Relaxed structures from a DFT study of interstitial O near the interface of amorphous HfO2 on amorphous InGaZn4O7

They can include metastable forms and reference structures, such as a clean host or a free molecule. Learned potentials proposed many of the starting structures, and made any amorphous part.

A periodic cell (Ga11Hf40In11O158Zn44, charge +2), relaxed in r2SCAN:
264
Lattice="11 0 0 0 11 0 0 0 26.5684" pbc="T T T"
O 4.391 8.64 0.15
O 10.963 7.136 0.567
O 2.967 6.487 0.654
In 1.444 2.545 0.863
O 9.702 9.504 0.91
O 6.751 8.974 0.96
Zn 7.338 7.123 1.146
Zn 0.121 10.815 1.056
O 6.177 5.559 1.316
O 1.886 10.005 1.298
Zn 5.918 1.814 1.446
O 5.188 0.004 1.533
O 1.284 4.505 1.479
Zn 2.861 8.382 1.461
In 7.981 10.512 1.637
O 10.837 1.585 2.033
Zn 4.42 6.018 1.981
Zn 3.318 0.078 2.111
Zn 10.156 7.926 2.201
O 7.777 1.456 2.333
O 2.617 1.865 2.471
O 5.374 3.277 2.553
Zn 5.516 9.146 2.561
O 8.883 4.137 2.683
Zn 6.916 4.381 2.71
Ga 9.283 2.373 2.797
O 8.411 7.266 2.799
O 4.214 7.803 2.878
Zn 1.457 5.19 3.23
O 3.446 5.419 3.61
O 0.1 6.522 3.65
O 7.037 9.961 3.601
Zn 0.974 1.85 3.721
In 3.718 3.224 3.742
O 10.256 9.186 3.916
O 3.983 10.571 3.963
In 9.038 5.723 4.133
Zn 5.773 0.256 4.374
O 1.704 3.536 4.435
O 9.951 1.883 4.526
Zn 8.213 8.735 4.525
O 7.077 4.883 4.622
Ga 3.599 7.035 4.627
O 2.182 8.363 4.554
Zn 10.151 10.949 4.735
Ga 0.399 7.965 4.771
O 5.022 2.072 5.013
O 1.276 0.308 5.079
Ga 2.743 10.037 5.15
Zn 6.373 3.357 5.485
O 8.258 7.195 5.68
O 5.054 7.388 5.7
Zn 1.044 4.7 5.919
O 10.046 4.97 5.864
Zn 9.565 3.076 6.118
Zn 6.519 6.143 6.105
O 8.88 10.367 6.09
O 2.392 6.106 6.244
O 6.002 10.857 6.369
Ga 1.183 1.362 6.632
O 0.087 7.933 6.574
O 7.767 2.42 6.724
Zn 5.367 8.99 6.734
Zn 4.673 1.314 6.759
Ga 7.688 0.5 6.923
O 0.465 3.008 6.921
O 5.352 4.512 6.867
O 3.305 9.505 6.863
In 9.465 6.575 7.335
O 2.853 1.14 7.387
Zn 10.205 9.568 7.369
Zn 3.708 5.301 7.477
Zn 1.986 7.664 7.546
O 0.082 0.316 7.683
O 7.625 5.526 7.963
O 6.355 8.344 8.334
In 6.587 3.655 8.413
Ga 2.671 10.466 8.446
O 5.23 2.025 8.495
O 7.706 0.272 8.735
Zn 0.647 3.888 8.718
O 10.695 5.574 8.73
O 9.406 8.389 8.746
O 3.487 6.903 8.832
O 1.457 9.102 8.813
O 2.612 4.152 8.872
Zn 3.313 2.359 9.197
Ga 0.236 0.927 9.425
Zn 4.639 8.358 9.425
Zn 5.758 0.54 9.597
In 6.74 6.462 9.601
O 4.202 10.253 9.576
O 2.041 0.776 9.814
O 10.675 2.599 9.803
In 7.718 9.345 9.789
O 5.348 4.895 10.014
In 10.957 8.94 10.3
Zn 8.276 1.35 10.415
O 7.373 3.116 10.397
In 3.292 5.512 10.435
O 10.11 10.875 10.374
Ga 10.289 5.916 10.465
O 6.046 8.002 10.843
O 8.434 6.122 10.873
O 4.065 2.092 11.035
O 0.55 7.111 11.067
O 6.905 10.98 11.078
Zn 5.575 3.346 11.335
O 8.943 8.869 11.498
In 3.333 10.976 11.499
Zn 8.418 4.267 11.623
O 10.418 4.551 11.722
Zn 10.766 2.626 11.758
O 1.596 9.789 11.917
O 2.285 4.588 12.062
O 3.715 6.879 12.098
Zn 2.066 7.945 12.166
Zn 9.438 10.622 12.241
O 9.088 1.588 12.281
Zn 2.732 2.667 12.379
Zn 8.305 7.385 12.537
Ga 5.175 7.94 12.552
O 4.72 9.738 12.592
Zn 6.416 10.751 12.925
O 1.011 1.818 12.963
O 5.137 3.991 13.137
Zn 0.57 5.435 13.065
O 3.683 0.921 13.447
O 6.548 7.024 13.407
O 8.18 4.095 13.551
Zn 3.493 5.119 13.582
Zn 1.065 10.853 13.675
O 6.544 1.59 13.765
Ga 8.271 2.262 13.842
O 1.39 7.106 13.773
Zn 6.476 5.079 13.932
O 9.541 6.663 13.88
O 10.223 9.963 13.881
Zn 10.753 8.11 14.312
O 7.173 9.567 14.289
O 2.943 3.196 14.39
Hf 4.802 2.211 14.634
O 10.925 4.265 14.639
Zn 4.099 10.243 14.576
O 4.532 8.205 14.734
O 2.204 9.716 14.872
Hf 1.119 2.672 14.964
O 9.323 1.515 15.164
Hf 9.266 5.255 15.327
O 3.125 5.752 15.407
Hf 2.59 7.707 15.405
Hf 8.757 10.302 15.369
Hf 6.517 7.825 15.527
O 0.989 0.838 15.597
O 7.246 5.868 15.582
O 4.779 0.678 15.995
O 5.12 3.767 15.966
O 8.477 8.333 16.132
O 8.201 3.739 16.215
O 0.653 7.947 16.152
O 7.554 0.442 16.545
O 10.257 10.003 16.65
O 1.805 3.285 16.809
Hf 1.331 10.257 16.854
O 5.878 9.084 17.019
Hf 3.319 4.616 17.085
O 9.81 6.02 17.132
O 5.399 6.533 17.051
Hf 8.748 2.047 17.18
O 2.917 8.744 17.181
Hf 6.501 4.602 17.285
Hf 10.115 8.03 17.466
Hf 5.845 0.056 17.657
O 1.956 0.668 18.093
O 10.288 3.511 18.053
Hf 4.485 7.922 18.194
O 10.155 1.031 18.303
O 7.212 2.784 18.267
O 2.977 6.192 18.319
O 4.764 4.081 18.391
Hf 0.921 2.272 18.53
O 7.816 5.919 18.549
O 0.377 9.351 18.652
O 7.485 0.232 19.018
O 8.8 8.665 18.959
O 4.687 9.893 18.954
O 5.104 1.466 19.23
Hf 9.734 5.102 19.176
O 2.267 3.779 19.259
O 6.811 5.309 19.319
O 0.274 6.758 19.291
Hf 9.373 10.61 19.572
O 5.705 7.556 19.855
Hf 4.154 3.197 20.086
Hf 1.884 5.665 20.091
Hf 7.184 1.976 20.26
O 8.671 3.634 20.297
Hf 7.711 7.804 20.414
Hf 1.093 8.789 20.392
O 0.606 1.977 20.539
O 2.791 7.579 20.591
O 2.397 10.305 20.617
Hf 4.361 10.962 20.566
O 8.96 1.135 20.834
O 10.973 4.654 20.76
O 8.963 6.382 20.924
O 5.888 3.387 21.095
O 10.877 10.348 21.067
O 3.323 1.653 21.194
O 3.601 4.99 21.183
O 8.368 9.553 21.331
O 6.171 0.528 21.441
Hf 9.981 2.741 21.58
Hf 4.711 7.413 21.676
Hf 1.573 0.721 21.87
O 4.711 9.463 21.932
O 10.961 7.979 22.058
O 6.716 8.031 22.235
O 1.425 5.951 22.308
Hf 10.228 5.919 22.47
O 5.784 5.899 22.623
O 7.914 2.584 22.673
Hf 6.587 10.092 22.774
Hf 6.533 4.073 22.935
Hf 9.934 9.892 22.905
O 10.828 1.169 22.973
O 1.767 3.262 22.98
Hf 2.975 4.707 23.143
O 1.55 9.744 23.06
O 10.33 3.96 23.198
O 3.585 7.288 23.358
O 8.31 5.502 23.481
Hf 1.549 7.713 23.476
O 4.642 3.495 23.626
O 8.309 10.921 23.583
O 2.36 0.991 23.82
O 8.862 8.287 23.807
Hf 7.122 7.101 24.134
O 5.754 0.611 24.233
Hf 0.564 2.492 24.499
O 10.971 6.745 24.485
O 6.062 8.906 24.551
Hf 7.752 1.51 24.695
O 10.764 9.725 24.825
Hf 4.053 1.906 24.852
Zn 9.146 4.151 24.863
O 2.468 5.699 24.856
O 7.179 3.59 24.959
O 9.539 2.162 25.126
Hf 1.839 10.443 25.087
O 5.607 6.123 25.255
O 2.162 8.418 25.287
Hf 3.921 7.182 25.484
O 2.433 2.929 25.615
O 0.011 4.126 25.73
Hf 9.856 8.12 25.679
O 3.691 0.066 25.78
O 8.177 7.041 25.948
O 0.798 0.936 26.061
Hf 5.566 10.199 26.095
O 7.317 0.381 26.337
Zn 5.93 4.429 26.267
O 5.184 2.613 26.364
Hf 1.105 5.67 26.412

A periodic cell (Ga11Hf40In11O158Zn44), relaxed in r2SCAN:
264
Lattice="11 0 0 0 11 0 0 0 26.5684" pbc="T T T"
O 4.386 8.626 0.159
O 10.959 7.119 0.562
O 2.959 6.481 0.66
In 1.46 2.519 0.853
O 6.776 8.973 0.919
O 9.716 9.496 0.885
Zn 7.342 7.111 1.122
Zn 0.153 10.787 1.057
O 6.177 5.55 1.317
Zn 5.906 1.8 1.432
O 1.292 4.484 1.479
Zn 2.856 8.366 1.461
O 1.862 9.968 1.482
O 5.173 10.986 1.533
In 7.991 10.514 1.594
O 10.853 1.574 2.031
Zn 4.427 6.017 1.969
Zn 3.325 0.063 2.153
Zn 10.17 7.928 2.185
O 7.797 1.444 2.327
O 2.624 1.862 2.478
Zn 5.538 9.141 2.508
O 5.4 3.247 2.581
O 8.902 4.128 2.681
Zn 6.927 4.371 2.698
Ga 9.298 2.364 2.784
O 8.427 7.26 2.789
O 4.241 7.801 2.882
Zn 1.473 5.181 3.224
O 3.454 5.422 3.613
O 7.049 9.956 3.581
Zn 0.987 1.844 3.718
In 3.736 3.217 3.738
O 0.117 6.514 3.655
O 10.264 9.181 3.912
O 3.994 10.584 4.006
In 9.048 5.715 4.125
Zn 5.794 0.245 4.371
O 1.72 3.53 4.444
O 9.963 1.883 4.522
Zn 8.213 8.696 4.457
O 7.094 4.888 4.624
Ga 3.626 7.048 4.606
O 2.195 8.357 4.573
Zn 10.147 10.945 4.723
Ga 0.408 7.963 4.768
O 5.033 2.065 5.028
O 1.276 0.302 5.09
Ga 2.745 10.036 5.166
Zn 6.37 3.367 5.469
O 8.28 7.204 5.673
O 5.055 7.385 5.716
Zn 1.053 4.697 5.919
O 10.054 4.968 5.864
Zn 9.568 3.075 6.108
Zn 6.533 6.149 6.098
O 8.899 10.396 6.104
O 2.386 6.101 6.264
O 6.017 10.851 6.375
Ga 1.188 1.36 6.638
O 0.096 7.943 6.574
O 7.774 2.428 6.728
Zn 5.374 8.992 6.741
Zn 4.682 1.305 6.762
Ga 7.695 0.509 6.933
O 0.467 3.005 6.925
O 5.354 4.508 6.87
O 3.307 9.502 6.88
In 9.472 6.583 7.327
O 2.859 1.141 7.394
Zn 10.206 9.574 7.368
Zn 3.719 5.309 7.474
Zn 1.998 7.671 7.546
O 0.102 0.312 7.702
O 7.632 5.537 7.965
O 6.357 8.353 8.345
In 6.592 3.66 8.407
O 5.242 2.024 8.494
Ga 2.674 10.469 8.46
O 7.712 0.279 8.746
Zn 0.653 3.894 8.717
O 10.693 5.576 8.727
O 9.41 8.398 8.749
O 3.501 6.91 8.839
O 1.466 9.101 8.827
O 2.615 4.157 8.874
Zn 3.326 2.368 9.197
Ga 0.245 0.936 9.439
Zn 4.644 8.367 9.449
Zn 5.756 0.556 9.622
In 6.742 6.471 9.602
O 4.207 10.261 9.586
O 2.05 0.785 9.824
O 10.684 2.609 9.809
In 7.717 9.353 9.799
O 5.353 4.902 10.012
In 10.959 8.951 10.307
Zn 8.28 1.363 10.421
O 7.379 3.129 10.394
In 3.298 5.518 10.439
O 10.113 10.887 10.383
Ga 10.288 5.924 10.462
O 8.437 6.132 10.87
O 6.059 8.007 10.856
O 4.083 2.103 11.024
O 0.554 7.115 11.058
O 6.914 10.993 11.091
Zn 5.583 3.361 11.342
O 8.948 8.874 11.5
In 3.337 10.992 11.518
Zn 8.414 4.282 11.634
O 10.417 4.561 11.72
Zn 10.774 2.64 11.768
O 1.593 9.8 11.909
O 2.288 4.596 12.06
O 3.72 6.897 12.086
Zn 2.073 7.959 12.158
Zn 9.428 10.633 12.248
O 9.091 1.604 12.282
Zn 2.75 2.674 12.388
Zn 8.301 7.392 12.545
Ga 5.176 7.955 12.579
O 4.721 9.749 12.582
Zn 6.399 10.774 12.942
O 1.022 1.829 12.962
O 5.138 4.013 13.135
Zn 0.555 5.456 13.072
O 3.71 0.955 13.44
O 6.554 7.024 13.413
O 8.171 4.106 13.554
Zn 3.487 5.129 13.585
Zn 1.058 10.87 13.68
O 6.547 1.613 13.769
O 1.394 7.123 13.759
Ga 8.275 2.276 13.85
O 9.559 6.665 13.864
O 10.224 9.974 13.878
Zn 6.464 5.078 13.987
Zn 10.753 8.121 14.321
O 7.181 9.583 14.283
O 2.946 3.216 14.4
O 10.925 4.27 14.627
Zn 4.099 10.276 14.593
Hf 4.809 2.242 14.653
O 4.54 8.214 14.71
O 2.207 9.734 14.86
Hf 1.127 2.69 14.976
O 9.327 1.526 15.161
Hf 9.269 5.267 15.337
O 3.117 5.768 15.401
Hf 2.596 7.725 15.393
Hf 8.76 10.31 15.379
Hf 6.518 7.836 15.537
O 0.989 0.852 15.593
O 7.261 5.893 15.599
O 4.783 0.704 16.002
O 5.133 3.8 15.973
O 0.66 7.954 16.138
O 8.486 8.34 16.123
O 8.213 3.763 16.229
O 7.567 0.445 16.555
O 10.267 10.004 16.644
O 1.815 3.303 16.813
Hf 1.333 10.265 16.853
O 5.378 6.563 17.025
O 5.887 9.104 17.02
Hf 3.337 4.634 17.084
O 9.851 6.026 17.109
Hf 8.756 2.068 17.186
O 2.918 8.759 17.16
Hf 6.53 4.651 17.364
Hf 10.127 8.028 17.471
Hf 5.851 0.084 17.671
O 10.288 3.517 18.031
O 1.948 0.684 18.084
Hf 4.479 7.939 18.187
O 10.143 1.034 18.315
O 7.213 2.76 18.266
O 2.974 6.2 18.322
O 4.765 4.087 18.4
Hf 0.908 2.28 18.534
O 7.861 6.012 18.545
O 0.41 9.336 18.633
O 4.653 9.928 18.92
O 7.463 0.216 19.041
O 8.813 8.668 18.954
O 5.103 1.476 19.238
Hf 9.698 5.097 19.174
O 2.26 3.778 19.269
O 6.785 5.337 19.305
O 0.261 6.758 19.288
Hf 9.347 10.612 19.579
O 5.65 7.614 19.852
Hf 4.157 3.202 20.091
Hf 1.861 5.657 20.099
Hf 7.186 1.975 20.284
O 8.689 3.599 20.296
Hf 7.682 7.741 20.35
Hf 1.082 8.78 20.393
O 0.596 1.973 20.535
O 2.761 7.569 20.606
O 2.386 10.304 20.588
Hf 4.352 10.959 20.562
O 10.96 4.654 20.762
O 8.945 1.099 20.869
O 8.963 6.369 20.92
O 5.877 3.377 21.112
O 10.868 10.335 21.058
O 3.312 1.648 21.183
O 3.589 4.995 21.186
O 8.35 9.508 21.314
O 6.157 0.514 21.445
Hf 9.969 2.725 21.584
Hf 4.694 7.39 21.673
Hf 1.565 0.71 21.854
O 4.694 9.452 21.923
O 10.943 7.968 22.064
O 6.704 7.993 22.206
O 1.414 5.941 22.315
Hf 10.21 5.893 22.465
O 5.735 5.88 22.645
O 7.889 2.566 22.664
Hf 6.57 10.056 22.754
Hf 9.886 9.875 22.872
O 10.828 1.141 22.968
O 1.75 3.261 22.972
Hf 6.536 4.067 22.955
O 1.598 9.72 23.019
Hf 2.969 4.689 23.146
O 10.306 3.94 23.208
O 8.28 5.498 23.441
O 3.566 7.297 23.363
Hf 1.53 7.702 23.473
O 4.628 3.477 23.632
O 8.279 10.899 23.571
O 2.357 0.99 23.793
O 8.83 8.279 23.808
Hf 7.105 7.075 24.116
O 5.725 0.587 24.24
Hf 0.541 2.479 24.491
O 10.956 6.721 24.488
O 6.032 8.882 24.537
Hf 7.757 1.518 24.671
O 10.769 9.684 24.768
Hf 4.054 1.889 24.861
Zn 9.137 4.152 24.896
O 2.463 5.689 24.861
O 7.175 3.586 24.962
Hf 1.831 10.434 25.019
O 9.541 2.107 25.121
O 5.59 6.115 25.264
O 2.144 8.416 25.291
Hf 3.914 7.182 25.478
O 2.399 2.916 25.597
O 10.989 4.112 25.745
Hf 9.846 8.098 25.659
O 3.659 0.032 25.777
O 8.188 6.992 25.927
O 0.811 0.89 26.061
Hf 5.555 10.19 26.082
O 7.287 0.4 26.33
Zn 5.907 4.403 26.267
O 5.116 2.601 26.379
Hf 1.097 5.649 26.409

A periodic cell (Ga11Hf40In11O158Zn44, charge -1, net moment 1 μB), relaxed in r2SCAN:
264
Lattice="11 0 0 0 11 0 0 0 26.5684" pbc="T T T"
O 4.4 8.624 0.118
O 2.976 6.557 0.6
O 0.114 7.266 0.717
In 1.569 2.567 0.824
O 6.784 9.02 0.915
O 9.725 9.593 0.999
Zn 0.175 10.88 1.021
Zn 7.376 7.178 1.214
O 6.166 5.632 1.281
Zn 5.922 1.836 1.375
O 1.364 4.525 1.43
Zn 2.853 8.409 1.392
O 1.85 10.001 1.503
O 5.175 0.015 1.595
In 7.967 10.579 1.612
Zn 4.407 6.09 1.924
O 10.908 1.657 2.013
Zn 3.318 0.073 2.173
Zn 10.219 8.022 2.275
O 7.819 1.494 2.371
O 2.675 1.899 2.467
O 5.443 3.286 2.543
Zn 5.554 9.164 2.521
O 8.931 4.176 2.659
Zn 6.954 4.423 2.652
Ga 9.34 2.41 2.763
O 8.469 7.31 2.841
O 4.239 7.849 2.868
Zn 1.498 5.199 3.183
O 3.485 5.454 3.581
O 7.07 9.969 3.594
Zn 1.022 1.88 3.701
In 3.784 3.26 3.712
O 0.151 6.494 3.72
O 10.308 9.184 3.982
O 4.007 10.619 4.03
In 9.08 5.733 4.138
Zn 5.819 0.278 4.346
O 1.763 3.558 4.424
O 10.002 1.907 4.503
Zn 8.243 8.738 4.511
O 7.117 4.921 4.588
Ga 3.651 7.077 4.581
O 2.218 8.375 4.578
Zn 10.185 10.974 4.728
Ga 0.449 7.949 4.815
O 5.071 2.093 5
O 1.303 0.326 5.082
Ga 2.761 10.049 5.173
Zn 6.421 3.385 5.435
O 8.309 7.22 5.702
O 5.08 7.406 5.695
Zn 1.069 4.709 5.889
O 10.07 4.97 5.883
Zn 9.602 3.072 6.099
Zn 6.566 6.173 6.08
O 8.925 10.413 6.101
O 2.405 6.113 6.227
O 6.049 10.851 6.357
Ga 1.224 1.359 6.64
O 0.131 7.944 6.616
Zn 4.713 1.299 6.723
O 7.809 2.435 6.702
Zn 5.402 9.003 6.738
O 5.423 4.54 6.831
Ga 7.711 0.519 6.948
O 0.496 3 6.902
O 3.32 9.499 6.882
O 2.898 1.136 7.394
Zn 3.763 5.306 7.381
In 9.507 6.582 7.351
Zn 10.206 9.579 7.379
Zn 2.029 7.668 7.55
O 0.164 0.287 7.708
O 7.691 5.534 7.981
O 6.395 8.346 8.333
O 5.322 2.028 8.415
In 6.656 3.663 8.373
Ga 2.696 10.454 8.462
O 7.799 0.285 8.75
Zn 0.704 3.887 8.689
O 10.764 5.582 8.738
O 2.674 4.126 8.764
O 3.551 6.897 8.774
O 9.431 8.4 8.762
O 1.512 9.075 8.865
Zn 3.382 2.352 9.148
Ga 0.283 0.923 9.446
Zn 4.679 8.349 9.432
In 6.796 6.477 9.611
O 4.237 10.234 9.572
Zn 5.7 0.666 9.733
O 2.085 0.767 9.833
O 10.732 2.607 9.78
In 7.721 9.375 9.797
O 5.421 4.885 9.974
In 3.36 5.481 10.325
In 10.983 8.934 10.324
Zn 8.318 1.33 10.436
O 7.443 3.109 10.36
O 10.176 10.883 10.423
Ga 10.338 5.905 10.472
O 4.251 1.97 10.895
O 8.487 6.121 10.871
O 6.06 8 10.856
O 0.556 7.111 11.11
O 6.92 10.983 11.083
Zn 5.639 3.323 11.282
O 8.965 8.887 11.499
In 3.366 10.896 11.487
Zn 8.439 4.265 11.619
Zn 10.798 2.623 11.737
O 10.457 4.541 11.726
O 2.427 4.42 11.872
O 1.628 9.721 11.94
O 3.739 6.86 12.016
O 9.129 1.573 12.303
Zn 2.79 2.577 12.343
Zn 2.064 7.869 12.27
Zn 9.492 10.611 12.304
Zn 8.348 7.402 12.549
Ga 5.177 7.918 12.612
O 4.759 9.735 12.638
O 1.036 1.808 12.915
Zn 6.486 10.713 12.951
O 5.144 3.905 13.069
Zn 0.375 5.46 13.188
O 3.642 0.987 13.299
Zn 3.522 5.153 13.302
O 6.602 6.982 13.364
O 8.16 4.077 13.515
Zn 1.167 10.675 13.704
O 6.633 1.541 13.783
O 1.45 6.945 13.846
Ga 8.344 2.261 13.89
Zn 6.445 5.032 13.93
O 9.608 6.639 13.861
O 10.258 9.901 13.932
O 7.315 9.542 14.261
Zn 10.843 8.065 14.395
Hf 4.82 2.159 14.52
O 2.881 3.119 14.643
Zn 4.098 10.105 14.639
O 10.864 4.205 14.654
O 4.606 8.112 14.692
Hf 0.944 2.477 14.929
O 2.267 9.455 14.876
O 3.472 5.635 15.105
O 9.529 1.622 15.19
Hf 9.243 5.248 15.359
O 1.105 0.615 15.483
O 7.232 5.872 15.543
Hf 6.562 7.848 15.494
Hf 8.853 10.23 15.475
Hf 2.642 7.421 15.614
O 4.742 0.627 15.865
O 5.199 3.604 15.886
O 8.135 3.745 16.161
O 0.675 7.864 16.18
O 8.546 8.313 16.179
O 7.64 0.495 16.512
Hf 3.245 4.268 16.58
O 1.564 3.097 16.771
O 10.351 9.945 16.768
O 6.044 9.301 16.911
Hf 1.433 10.124 16.878
O 5.483 6.707 16.994
O 9.746 6.001 17.113
O 3.067 8.718 17.149
Hf 8.718 2.137 17.205
Hf 6.475 4.726 17.284
O 2.373 5.947 17.362
Hf 5.856 0.246 17.584
Hf 10.201 7.947 17.584
O 1.829 0.646 18.093
O 10.143 3.477 18.098
Hf 4.753 8.175 18.149
O 7.087 2.755 18.212
O 4.585 4.314 18.231
O 10.022 0.996 18.363
Hf 0.793 2.255 18.562
O 7.595 5.599 18.635
O 0.713 9.078 18.63
O 4.617 10.15 18.816
O 7.307 0.252 19.074
O 8.952 8.686 19.125
O 5.01 1.631 19.198
O 2.125 3.81 19.168
Hf 9.454 5.079 19.209
O 0.156 6.586 19.189
Hf 2.023 5.847 19.381
O 3.64 7.055 19.442
Hf 9.147 10.713 19.655
O 5.912 7.935 19.822
Hf 4.048 3.353 19.978
Hf 7.008 2.066 20.283
O 8.446 3.591 20.351
Hf 4.251 0.096 20.511
O 0.418 2.022 20.565
Hf 7.71 7.856 20.56
Hf 0.944 8.974 20.558
O 2.293 10.466 20.675
O 8.742 1.174 20.942
O 10.648 4.584 20.909
O 8.885 6.342 20.887
O 3.209 1.821 21.067
O 5.734 3.508 21.08
O 3.328 5.022 21.13
O 10.657 10.437 21.079
O 2.273 7.701 21.291
Hf 4.431 7.432 21.365
O 5.982 0.627 21.496
O 8.156 9.619 21.472
Hf 9.808 2.788 21.631
O 5.803 5.889 21.827
O 4.654 9.462 21.77
Hf 1.501 0.924 21.91
O 10.73 7.979 22.15
Hf 10.124 5.863 22.42
O 6.64 7.878 22.387
O 1.15 5.804 22.634
O 7.669 2.658 22.736
Hf 6.451 10.114 22.762
O 1.572 3.07 22.93
Hf 6.466 4.222 22.96
O 1.25 9.82 22.985
Hf 9.909 9.987 23.029
O 10.747 1.162 23.089
Hf 2.728 4.635 23.055
O 10.088 3.937 23.333
O 3.661 7.122 23.262
Hf 1.563 7.694 23.318
O 8.109 5.647 23.428
O 4.562 3.627 23.612
O 8.192 10.986 23.624
O 2.62 0.846 23.665
O 8.851 8.463 24.031
O 5.65 0.644 24.267
Hf 7.229 7.274 24.338
Hf 0.328 2.582 24.584
O 5.994 8.988 24.573
Hf 7.645 1.594 24.699
O 0.074 6.908 24.705
Hf 4.023 1.973 24.819
O 2.524 5.676 24.88
Hf 1.835 10.504 24.949
O 7.137 3.698 25.004
Zn 9.02 4.274 25.039
O 5.651 6.107 25.042
O 2.352 8.548 25.044
O 10.779 9.848 24.97
O 9.415 2.147 25.272
Hf 3.943 7.188 25.355
O 2.31 2.976 25.465
O 10.885 4.251 25.785
Hf 9.956 8.204 25.811
O 3.603 0.169 25.893
O 0.83 0.994 26.043
O 8.322 6.993 26.077
Hf 5.464 10.271 26.125
Zn 5.858 4.474 26.266
O 7.164 0.531 26.404
O 5.046 2.689 26.373
Hf 1.108 5.756 26.374
